Relaxed structures from a DFT study of Re on Cu's site at the 1/2⟨110⟩ edge dislocation in Cu (Fm-3m)

They can include metastable forms and reference structures, such as a clean host or a free molecule. Learned potentials proposed many of the starting structures, and made any amorphous part.

The defect in the dipole's cell (Cu743Re), relaxed in PBEsol with the first 504 atoms held:
744
Lattice="39.2928 0 0 0.0652 24.6673 2.1821 0 0 8.7284" pbc="T T T"
Cu 5.089 1.185 0.643
Cu 7.713 1.241 0.63
Cu 12.999 1.242 0.629
Cu 15.63 1.194 0.639
Cu 10.354 1.254 0.627
Cu 18.799 7.198 0.646
Cu 26.096 0.787 0.714
Cu 28.706 0.751 0.716
Cu 23.487 0.863 0.704
Cu 20.872 0.974 0.684
Cu 2.47 1.083 0.664
Cu 18.251 1.096 0.66
Cu 4.413 7.314 0.707
Cu 16.393 7.328 0.745
Cu 6.801 7.376 0.841
Cu 14.007 7.36 0.882
Cu 9.194 7.347 0.952
Cu 11.606 7.337 0.968
Cu 11.69 3.262 1.247
Cu 1.09 3.043 1.344
Cu 19.637 3.057 1.338
Cu 3.714 3.163 1.313
Cu 6.355 3.248 1.277
Cu 14.358 3.248 1.267
Cu 17.007 3.177 1.303
Cu 9.016 3.266 1.251
Cu 25.071 9.005 1.345
Cu 27.552 8.967 1.328
Cu 27.433 2.8 1.384
Cu 30.016 2.782 1.385
Cu 32.599 2.797 1.386
Cu 35.184 2.846 1.381
Cu 22.25 2.94 1.364
Cu 24.846 2.852 1.379
Cu 37.776 2.931 1.367
Cu 22.6 9.085 1.366
Cu 20.147 9.207 1.397
Cu 3.089 9.328 1.43
Cu 17.708 9.346 1.448
Cu 22.742 15.31 1.433
Cu 5.526 9.432 1.498
Cu 15.269 9.433 1.52
Cu 20.303 15.45 1.482
Cu 15.375 15.643 1.532
Cu 17.848 15.568 1.511
Cu 7.921 15.679 1.546
Cu 12.893 15.679 1.548
Cu 10.399 9.442 1.607
Cu 12.832 9.444 1.587
Cu 7.966 9.455 1.571
Cu 10.407 15.689 1.554
Cu 10.356 5.27 1.825
Cu 13.034 5.269 1.841
Cu 4.961 5.233 1.935
Cu 15.742 5.24 1.909
Cu 7.671 5.276 1.856
Cu 21.044 5.02 2.031
Cu 38.989 5.01 2.039
Cu 2.3 5.124 2.001
Cu 18.425 5.138 1.986
Cu 28.745 4.833 2.072
Cu 31.298 4.831 2.073
Cu 23.625 4.925 2.056
Cu 26.189 4.862 2.068
Cu 33.853 4.858 2.071
Cu 36.414 4.918 2.061
Cu 23.883 11.112 2.106
Cu 26.346 11.054 2.075
Cu 21.429 11.22 2.137
Cu 24.061 17.325 2.143
Cu 18.982 11.357 2.171
Cu 4.266 11.46 2.203
Cu 6.72 11.522 2.248
Cu 16.533 11.468 2.212
Cu 21.652 17.459 2.234
Cu 24.803 23.457 2.235
Cu 22.181 23.559 2.213
Cu 19.561 23.681 2.189
Cu 3.9 23.779 2.171
Cu 16.947 23.789 2.17
Cu 6.506 23.856 2.16
Cu 9.114 23.892 2.158
Cu 11.727 23.894 2.159
Cu 14.338 23.862 2.16
Cu 9.175 11.532 2.286
Cu 11.625 11.528 2.291
Cu 14.078 11.518 2.26
Cu 19.193 17.585 2.266
Cu 6.636 17.729 2.274
Cu 14.188 17.732 2.275
Cu 16.699 17.677 2.273
Cu 9.154 17.755 2.276
Cu 11.671 17.755 2.277
Cu 3.779 1.138 2.835
Cu 6.399 1.22 2.817
Cu 14.316 1.224 2.814
Cu 16.941 1.15 2.831
Cu 9.031 1.251 2.81
Cu 11.678 1.251 2.809
Cu 24.998 6.94 2.784
Cu 27.512 6.899 2.781
Cu 30.03 6.886 2.78
Cu 32.547 6.896 2.782
Cu 35.064 6.934 2.784
Cu 22.495 7.017 2.787
Cu 37.572 7.008 2.784
Cu 0.765 7.115 2.794
Cu 20.02 7.13 2.805
Cu 3.209 7.248 2.841
Cu 25.143 13.148 2.826
Cu 24.791 0.82 2.893
Cu 27.4 0.765 2.898
Cu 22.18 0.915 2.877
Cu 1.16 1.023 2.858
Cu 19.562 1.036 2.854
Cu 17.591 7.269 2.869
Cu 22.69 13.235 2.871
Cu 20.244 13.369 2.907
Cu 17.794 13.494 2.938
Cu 5.608 7.36 2.953
Cu 15.2 7.36 2.996
Cu 5.47 13.57 2.965
Cu 7.936 13.607 2.993
Cu 10.403 13.612 3.007
Cu 12.869 13.604 2.997
Cu 15.334 13.572 2.97
Cu 20.692 19.578 3.042
Cu 18.099 19.684 3.009
Cu 7.864 19.8 2.985
Cu 10.417 19.815 2.985
Cu 12.971 19.803 2.987
Cu 15.529 19.76 2.993
Cu 12.81 7.347 3.118
Cu 7.995 7.365 3.088
Cu 23.334 19.458 3.099
Cu 10.399 7.336 3.155
Cu 7.683 3.263 3.444
Cu 10.353 3.264 3.428
Cu 13.026 3.259 3.437
Cu 20.946 2.996 3.534
Cu 39.077 2.984 3.539
Cu 2.4 3.104 3.512
Cu 18.324 3.12 3.504
Cu 5.032 3.214 3.477
Cu 15.685 3.222 3.467
Cu 23.833 9.04 3.537
Cu 26.311 8.982 3.518
Cu 28.795 8.958 3.506
Cu 26.14 2.821 3.565
Cu 28.725 2.787 3.567
Cu 31.308 2.786 3.568
Cu 33.891 2.817 3.567
Cu 23.549 2.892 3.555
Cu 36.479 2.884 3.558
Cu 21.371 9.142 3.562
Cu 1.87 9.259 3.587
Cu 18.926 9.278 3.602
Cu 4.307 9.389 3.643
Cu 23.96 15.253 3.582
Cu 21.523 15.38 3.643
Cu 14.05 9.445 3.74
Cu 16.489 9.4 3.664
Cu 6.747 9.452 3.719
Cu 19.077 15.513 3.68
Cu 16.613 15.611 3.704
Cu 6.678 15.664 3.721
Cu 9.164 15.687 3.733
Cu 11.65 15.686 3.735
Cu 14.135 15.665 3.723
Cu 22.108 21.536 3.732
Cu 19.487 21.659 3.703
Cu 6.545 21.821 3.673
Cu 14.296 21.827 3.674
Cu 16.885 21.76 3.683
Cu 9.128 21.856 3.671
Cu 11.711 21.858 3.672
Cu 9.183 9.448 3.778
Cu 11.615 9.441 3.786
Cu 24.745 21.429 3.769
Cu 9.018 5.274 4.016
Cu 11.693 5.269 4.009
Cu 17.093 5.196 4.133
Cu 6.315 5.265 4.074
Cu 14.385 5.262 4.051
Cu 24.909 4.889 4.246
Cu 35.132 4.884 4.25
Cu 22.338 4.968 4.228
Cu 37.699 4.961 4.234
Cu 0.993 5.065 4.204
Cu 19.741 5.077 4.194
Cu 3.622 5.183 4.154
Cu 27.468 4.844 4.253
Cu 30.021 4.828 4.255
Cu 32.575 4.841 4.255
Cu 25.114 11.077 4.273
Cu 22.654 11.16 4.304
Cu 20.205 11.288 4.336
Cu 5.203 23.822 4.347
Cu 15.642 23.831 4.346
Cu 7.809 23.879 4.34
Cu 10.42 23.897 4.341
Cu 13.033 23.882 4.341
Cu 17.758 11.419 4.373
Cu 5.492 11.499 4.407
Cu 15.305 11.501 4.418
Cu 22.862 17.388 4.38
Cu 20.428 17.526 4.438
Cu 26.115 23.425 4.424
Cu 23.492 23.503 4.407
Cu 20.87 23.62 4.383
Cu 18.253 23.739 4.361
Cu 7.948 11.531 4.452
Cu 10.4 11.53 4.475
Cu 12.851 11.526 4.461
Cu 17.949 17.636 4.453
Cu 7.895 17.745 4.457
Cu 12.93 17.747 4.459
Cu 15.445 17.709 4.456
Cu 10.413 17.758 4.459
Cu 20.872 0.974 5.048
Cu 2.47 1.083 5.029
Cu 18.251 1.096 5.024
Cu 5.089 1.185 5.007
Cu 7.713 1.241 4.994
Cu 12.999 1.242 4.993
Cu 15.63 1.194 5.003
Cu 10.354 1.254 4.991
Cu 26.254 6.915 4.964
Cu 28.771 6.889 4.962
Cu 31.288 6.888 4.963
Cu 33.806 6.911 4.966
Cu 23.744 6.974 4.967
Cu 36.32 6.966 4.966
Cu 21.253 7.069 4.975
Cu 38.819 7.058 4.969
Cu 1.993 7.179 4.992
Cu 18.799 7.198 5.011
Cu 23.916 13.183 5.031
Cu 26.096 0.787 5.079
Cu 28.706 0.751 5.08
Cu 23.487 0.863 5.068
Cu 4.413 7.314 5.071
Cu 16.393 7.328 5.109
Cu 21.467 13.3 5.072
Cu 19.02 13.436 5.105
Cu 16.565 13.54 5.136
Cu 6.801 7.376 5.206
Cu 14.007 7.36 5.246
Cu 6.703 13.594 5.162
Cu 9.17 13.612 5.185
Cu 11.636 13.61 5.187
Cu 14.101 13.593 5.167
Cu 22.005 19.517 5.248
Cu 19.391 19.634 5.205
Cu 16.812 19.727 5.182
Cu 6.586 19.781 5.169
Cu 9.141 19.811 5.166
Cu 11.694 19.812 5.167
Cu 14.249 19.785 5.171
Cu 9.194 7.347 5.316
Cu 11.606 7.337 5.332
Cu 24.681 19.411 5.322
Cu 6.355 3.248 5.641
Cu 14.358 3.248 5.632
Cu 9.016 3.266 5.615
Cu 11.69 3.262 5.612
Cu 27.433 2.8 5.749
Cu 35.184 2.846 5.746
Cu 22.25 2.94 5.728
Cu 24.846 2.852 5.743
Cu 37.776 2.931 5.731
Cu 1.09 3.043 5.708
Cu 19.637 3.057 5.702
Cu 3.714 3.163 5.677
Cu 17.007 3.177 5.668
Cu 25.071 9.005 5.709
Cu 27.552 8.967 5.693
Cu 22.6 9.085 5.73
Cu 30.016 2.782 5.75
Cu 32.599 2.797 5.75
Cu 20.147 9.207 5.761
Cu 3.089 9.328 5.794
Cu 17.708 9.346 5.812
Cu 22.742 15.31 5.798
Cu 20.303 15.45 5.846
Cu 5.526 9.432 5.862
Cu 15.269 9.433 5.884
Cu 7.966 9.455 5.936
Cu 15.375 15.643 5.896
Cu 17.848 15.568 5.875
Cu 7.921 15.679 5.91
Cu 10.407 15.689 5.918
Cu 12.893 15.679 5.912
Cu 23.424 21.477 5.933
Cu 20.795 21.598 5.898
Cu 18.184 21.713 5.874
Cu 5.251 21.791 5.859
Cu 7.837 21.843 5.854
Cu 13.003 21.847 5.855
Cu 15.589 21.798 5.86
Cu 10.42 21.861 5.854
Cu 10.399 9.442 5.971
Cu 12.832 9.444 5.951
Cu 7.671 5.276 6.22
Cu 10.356 5.27 6.189
Cu 13.034 5.268 6.205
Cu 18.425 5.138 6.35
Cu 4.961 5.233 6.299
Cu 15.742 5.24 6.273
Cu 28.745 4.833 6.436
Cu 31.298 4.831 6.437
Cu 23.625 4.925 6.421
Cu 26.189 4.862 6.432
Cu 33.853 4.858 6.435
Cu 36.414 4.918 6.425
Cu 21.044 5.02 6.395
Cu 38.989 5.01 6.403
Cu 2.3 5.124 6.365
Cu 26.346 11.054 6.439
Cu 23.883 11.112 6.471
Cu 21.429 11.22 6.501
Cu 18.982 11.357 6.535
Cu 24.061 17.325 6.507
Cu 3.9 23.779 6.536
Cu 16.947 23.789 6.534
Cu 6.506 23.856 6.524
Cu 9.114 23.892 6.523
Cu 11.727 23.894 6.523
Cu 14.338 23.862 6.525
Cu 4.266 11.46 6.567
Cu 6.72 11.522 6.612
Cu 9.175 11.532 6.65
Cu 14.078 11.518 6.624
Cu 16.533 11.468 6.577
Cu 21.652 17.459 6.599
Cu 19.193 17.585 6.631
Cu 6.636 17.729 6.638
Cu 14.188 17.732 6.639
Cu 16.699 17.677 6.637
Cu 9.154 17.755 6.641
Cu 11.671 17.755 6.642
Cu 24.803 23.457 6.599
Cu 22.181 23.559 6.577
Cu 19.561 23.681 6.553
Cu 11.625 11.528 6.655
Cu 24.998 6.94 7.148
Cu 27.512 6.899 7.145
Cu 30.03 6.886 7.144
Cu 32.547 6.896 7.146
Cu 35.064 6.934 7.148
Cu 37.572 7.008 7.148
Cu 22.18 0.915 7.241
Cu 1.16 1.023 7.222
Cu 19.562 1.036 7.218
Cu 3.779 1.138 7.199
Cu 6.399 1.22 7.181
Cu 14.316 1.224 7.178
Cu 16.941 1.15 7.195
Cu 9.031 1.251 7.173
Cu 11.678 1.251 7.173
Cu 22.495 7.017 7.151
Cu 0.765 7.115 7.157
Cu 20.02 7.13 7.168
Cu 3.209 7.248 7.204
Cu 17.591 7.269 7.233
Cu 25.143 13.148 7.19
Cu 22.69 13.235 7.235
Cu 24.791 0.82 7.256
Cu 27.4 0.765 7.262
Cu 5.608 7.36 7.316
Cu 20.244 13.369 7.271
Cu 17.794 13.494 7.303
Cu 5.47 13.57 7.33
Cu 15.334 13.572 7.334
Cu 7.864 19.8 7.349
Cu 10.417 19.815 7.349
Cu 15.2 7.36 7.36
Cu 7.936 13.607 7.357
Cu 10.403 13.612 7.371
Cu 12.869 13.604 7.362
Cu 20.692 19.578 7.406
Cu 18.099 19.684 7.374
Cu 12.971 19.803 7.351
Cu 15.529 19.76 7.357
Cu 10.399 7.336 7.519
Cu 12.809 7.347 7.482
Cu 7.995 7.365 7.452
Cu 23.334 19.458 7.463
Cu 5.032 3.214 7.841
Cu 15.685 3.222 7.83
Cu 7.683 3.263 7.808
Cu 10.353 3.264 7.792
Cu 13.026 3.259 7.801
Cu 26.14 2.821 7.929
Cu 28.725 2.787 7.931
Cu 31.308 2.786 7.932
Cu 33.891 2.817 7.931
Cu 23.549 2.892 7.919
Cu 36.479 2.884 7.921
Cu 20.946 2.996 7.898
Cu 39.077 2.984 7.902
Cu 2.4 3.104 7.875
Cu 18.324 3.12 7.868
Cu 23.833 9.04 7.901
Cu 26.311 8.982 7.882
Cu 28.795 8.958 7.869
Cu 21.371 9.142 7.926
Cu 23.96 15.253 7.947
Cu 1.87 9.259 7.951
Cu 18.926 9.278 7.965
Cu 4.307 9.389 8.007
Cu 16.489 9.4 8.028
Cu 21.523 15.379 8.007
Cu 19.077 15.513 8.045
Cu 6.545 21.821 8.037
Cu 14.296 21.827 8.038
Cu 16.885 21.76 8.048
Cu 9.128 21.856 8.036
Cu 11.711 21.858 8.036
Cu 9.183 9.448 8.142
Cu 14.05 9.445 8.104
Cu 6.747 9.452 8.083
Cu 16.613 15.611 8.069
Cu 6.678 15.664 8.086
Cu 9.164 15.687 8.098
Cu 11.65 15.686 8.099
Cu 14.135 15.665 8.088
Cu 24.745 21.429 8.134
Cu 22.108 21.536 8.097
Cu 19.487 21.659 8.067
Cu 11.615 9.441 8.15
Cu 6.315 5.265 8.438
Cu 9.018 5.274 8.38
Cu 11.693 5.269 8.373
Cu 14.385 5.262 8.414
Cu 3.622 5.183 8.518
Cu 17.093 5.196 8.497
Cu 27.468 4.844 8.616
Cu 30.021 4.828 8.618
Cu 32.575 4.841 8.619
Cu 24.909 4.889 8.609
Cu 35.132 4.884 8.613
Cu 22.338 4.968 8.592
Cu 37.699 4.961 8.597
Cu 0.993 5.065 8.568
Cu 19.741 5.077 8.558
Cu 25.114 11.077 8.637
Cu 22.654 11.16 8.668
Cu 20.205 11.288 8.699
Cu 17.758 11.419 8.737
Cu 22.862 17.388 8.744
Cu 20.87 23.62 8.748
Cu 18.253 23.739 8.725
Cu 5.203 23.822 8.711
Cu 15.642 23.831 8.711
Cu 7.809 23.879 8.705
Cu 10.42 23.897 8.706
Cu 13.033 23.882 8.706
Cu 5.492 11.499 8.771
Cu 7.948 11.531 8.816
Cu 10.4 11.53 8.839
Cu 12.851 11.526 8.825
Cu 15.305 11.501 8.782
Cu 20.428 17.526 8.803
Cu 17.949 17.636 8.818
Cu 7.895 17.745 8.822
Cu 12.93 17.747 8.823
Cu 15.445 17.709 8.821
Cu 10.413 17.758 8.824
Cu 26.115 23.425 8.789
Cu 23.492 23.503 8.771
Cu 26.254 6.915 9.328
Cu 28.771 6.889 9.326
Cu 31.288 6.888 9.327
Cu 33.806 6.911 9.329
Cu 23.744 6.974 9.331
Cu 36.32 6.966 9.33
Cu 21.253 7.069 9.338
Cu 38.819 7.058 9.332
Cu 1.993 7.179 9.356
Cu 23.916 13.183 9.396
Cu 21.467 13.3 9.436
Cu 19.02 13.436 9.47
Cu 16.565 13.54 9.501
Cu 6.703 13.594 9.527
Cu 9.17 13.612 9.549
Cu 14.101 13.593 9.532
Cu 16.812 19.727 9.546
Cu 6.586 19.781 9.534
Cu 9.141 19.811 9.531
Cu 11.694 19.812 9.532
Cu 14.249 19.785 9.536
Cu 11.636 13.61 9.552
Cu 22.005 19.517 9.613
Cu 19.391 19.634 9.57
Cu 24.681 19.411 9.687
Cu 18.184 21.713 10.239
Cu 5.251 21.791 10.224
Cu 7.837 21.843 10.218
Cu 13.003 21.847 10.22
Cu 15.589 21.798 10.224
Cu 10.42 21.861 10.219
Cu 23.424 21.477 10.297
Cu 20.795 21.598 10.263
Cu 31.317 0.749 0.717
Cu 33.926 0.788 0.711
Cu 36.534 0.86 0.703
Cu 39.151 0.969 0.69
Cu 30.037 8.952 1.322
Cu 32.525 8.96 1.33
Cu 35.009 8.995 1.344
Cu 37.483 9.075 1.36
Cu 0.648 9.19 1.386
Cu 25.176 15.215 1.362
Cu 34.92 15.198 1.39
Cu 37.362 15.309 1.448
Cu 0.51 15.44 1.487
Cu 2.966 15.558 1.512
Cu 5.439 15.64 1.531
Cu 28.831 17.306 1.916
Cu 31.233 17.291 1.929
Cu 26.44 17.284 2.001
Cu 28.811 11.033 2.054
Cu 31.276 11.026 2.056
Cu 33.745 11.043 2.079
Cu 36.209 11.101 2.107
Cu 38.664 11.208 2.133
Cu 33.614 17.247 2.096
Cu 1.818 11.342 2.165
Cu 36.036 17.35 2.179
Cu 38.468 17.455 2.238
Cu 27.433 23.404 2.245
Cu 30.081 23.383 2.245
Cu 32.714 23.403 2.242
Cu 35.345 23.461 2.231
Cu 37.979 23.569 2.219
Cu 1.292 23.671 2.193
Cu 1.633 17.576 2.273
Cu 4.127 17.669 2.273
Cu 27.596 13.118 2.781
Cu 30.047 13.112 2.767
Cu 32.499 13.106 2.789
Cu 34.955 13.132 2.838
Cu 30.013 0.747 2.898
Cu 32.624 0.765 2.898
Cu 35.231 0.817 2.892
Cu 37.84 0.909 2.878
Cu 37.405 13.23 2.872
Cu 0.559 13.358 2.907
Cu 3.011 13.483 2.937
Cu 0.16 19.571 3.042
Cu 2.743 19.675 3.01
Cu 5.308 19.754 2.992
Cu 36.833 19.471 3.103
Cu 26.041 19.386 3.183
Cu 28.743 19.376 3.226
Cu 31.429 19.365 3.209
Cu 34.124 19.382 3.169
Cu 31.281 8.954 3.507
Cu 33.767 8.974 3.518
Cu 36.248 9.03 3.533
Cu 26.397 15.201 3.506
Cu 28.829 15.201 3.456
Cu 31.261 15.192 3.465
Cu 33.697 15.178 3.535
Cu 38.714 9.129 3.554
Cu 36.14 15.252 3.598
Cu 38.581 15.372 3.649
Cu 1.737 15.502 3.683
Cu 4.2 15.604 3.705
Cu 38.049 21.537 3.739
Cu 1.365 21.651 3.708
Cu 3.959 21.752 3.684
Cu 27.406 21.386 3.798
Cu 30.085 21.377 3.805
Cu 32.75 21.382 3.788
Cu 35.407 21.431 3.759
Cu 27.634 17.296 4.126
Cu 30.039 17.308 4.088
Cu 27.578 11.039 4.244
Cu 30.044 11.031 4.234
Cu 32.511 11.034 4.248
Cu 32.428 17.27 4.181
Cu 34.977 11.062 4.277
Cu 37.437 11.152 4.3
Cu 0.596 11.273 4.329
Cu 25.251 17.289 4.255
Cu 34.834 17.277 4.294
Cu 3.042 11.405 4.365
Cu 37.255 17.384 4.38
Cu 0.395 17.517 4.443
Cu 28.756 23.392 4.428
Cu 31.402 23.392 4.429
Cu 34.033 23.432 4.413
Cu 36.658 23.502 4.403
Cu 39.278 23.611 4.389
Cu 2.598 23.729 4.365
Cu 2.878 17.626 4.455
Cu 5.381 17.704 4.456
Cu 28.82 13.113 4.95
Cu 26.369 13.127 4.984
Cu 31.271 13.109 4.957
Cu 33.726 13.116 4.996
Cu 36.181 13.176 5.037
Cu 31.318 0.75 5.082
Cu 33.929 0.787 5.077
Cu 36.535 0.859 5.067
Cu 39.147 0.964 5.051
Cu 38.633 13.285 5.073
Cu 1.786 13.422 5.103
Cu 4.24 13.532 5.133
Cu 1.451 19.624 5.208
Cu 4.026 19.718 5.181
Cu 35.483 19.411 5.296
Cu 38.138 19.508 5.252
Cu 27.394 19.378 5.393
Cu 30.078 19.375 5.41
Cu 32.758 19.378 5.368
Cu 30.039 15.196 5.633
Cu 30.036 8.951 5.685
Cu 32.525 8.96 5.693
Cu 35.009 8.994 5.709
Cu 37.483 9.075 5.724
Cu 0.649 9.189 5.749
Cu 25.177 15.216 5.725
Cu 27.611 15.198 5.656
Cu 32.475 15.184 5.676
Cu 34.919 15.203 5.744
Cu 37.367 15.295 5.802
Cu 0.514 15.437 5.849
Cu 2.969 15.557 5.877
Cu 5.44 15.64 5.895
Cu 34.079 21.417 5.942
Cu 36.724 21.474 5.93
Cu 0.055 21.588 5.904
Cu 2.662 21.703 5.877
Cu 26.071 21.399 5.968
Cu 28.742 21.382 5.989
Cu 31.416 21.381 5.987
Cu 28.83 17.308 6.271
Cu 31.228 17.291 6.301
Cu 28.81 11.033 6.417
Cu 31.274 11.021 6.419
Cu 33.745 11.04 6.441
Cu 26.44 17.284 6.366
Cu 33.631 17.282 6.398
Cu 36.209 11.101 6.469
Cu 38.667 11.201 6.496
Cu 1.818 11.341 6.528
Cu 36.06 17.312 6.491
Cu 38.472 17.446 6.605
Cu 1.635 17.574 6.63
Cu 4.126 17.669 6.638
Cu 27.432 23.404 6.609
Cu 30.076 23.391 6.612
Cu 32.72 23.408 6.607
Cu 35.348 23.459 6.594
Cu 37.967 23.554 6.577
Cu 1.29 23.669 6.557
Cu 27.595 13.118 7.146
Cu 30.044 13.105 7.13
Cu 37.841 0.91 7.242
Cu 32.495 13.095 7.152
Cu 34.955 13.129 7.198
Cu 37.409 13.22 7.237
Cu 30.012 0.746 7.263
Cu 32.622 0.764 7.263
Cu 35.231 0.818 7.256
Cu 0.562 13.353 7.271
Cu 3.011 13.483 7.301
Cu 0.149 19.565 7.408
Cu 2.742 19.673 7.374
Cu 5.308 19.754 7.356
Cu 26.041 19.385 7.548
Cu 34.131 19.438 7.482
Cu 36.792 19.443 7.466
Cu 28.737 19.376 7.592
Cu 31.416 19.372 7.582
Cu 28.823 15.197 7.82
Cu 31.249 15.176 7.825
Cu 31.281 8.953 7.872
Cu 33.768 8.973 7.882
Cu 36.248 9.03 7.897
Cu 38.714 9.128 7.919
Cu 26.395 15.2 7.869
Cu 33.688 15.17 7.883
Cu 36.146 15.242 7.957
Cu 38.588 15.362 8.012
Cu 1.738 15.5 8.047
Cu 3.958 21.751 8.049
Cu 4.201 15.604 8.069
Cu 35.409 21.451 8.129
Cu 38.036 21.529 8.094
Cu 1.36 21.648 8.068
Cu 27.403 21.387 8.164
Cu 30.08 21.378 8.174
Cu 32.747 21.392 8.154
Cu 27.617 17.298 8.493
Cu 30 17.301 8.455
Cu 32.375 17.253 8.515
Cu 27.578 11.04 8.608
Cu 30.044 11.027 8.598
Cu 32.511 11.029 8.612
Cu 34.978 11.062 8.639
Cu 25.242 17.288 8.621
Cu 37.437 11.149 8.665
Cu 0.595 11.273 8.695
Cu 3.041 11.405 8.729
Re 34.82 17.329 8.661
Cu 39.276 23.611 8.749
Cu 2.597 23.728 8.728
Cu 37.295 17.378 8.757
Cu 0.423 17.513 8.806
Cu 2.888 17.626 8.82
Cu 5.386 17.704 8.82
Cu 28.754 23.392 8.793
Cu 31.398 23.393 8.794
Cu 34.032 23.431 8.785
Cu 36.662 23.507 8.77
Cu 26.369 13.127 9.347
Cu 28.82 13.112 9.317
Cu 31.271 13.104 9.32
Cu 33.727 13.109 9.359
Cu 36.182 13.172 9.403
Cu 38.629 13.29 9.437
Cu 1.785 13.422 9.47
Cu 4.239 13.532 9.497
Cu 4.026 19.718 9.546
Cu 38.146 19.518 9.613
Cu 1.453 19.624 9.569
Cu 32.827 19.337 9.714
Cu 35.513 19.481 9.7
Cu 27.394 19.379 9.761
Cu 30.082 19.369 9.772
Cu 27.612 15.198 10.021
Cu 30.044 15.197 9.998
Cu 32.476 15.177 10.038
Cu 2.661 21.703 10.24
Cu 26.071 21.399 10.333
Cu 31.433 21.357 10.34
Cu 34.074 21.41 10.328
Cu 36.748 21.512 10.308
Cu 0.059 21.594 10.265
Cu 28.742 21.38 10.352
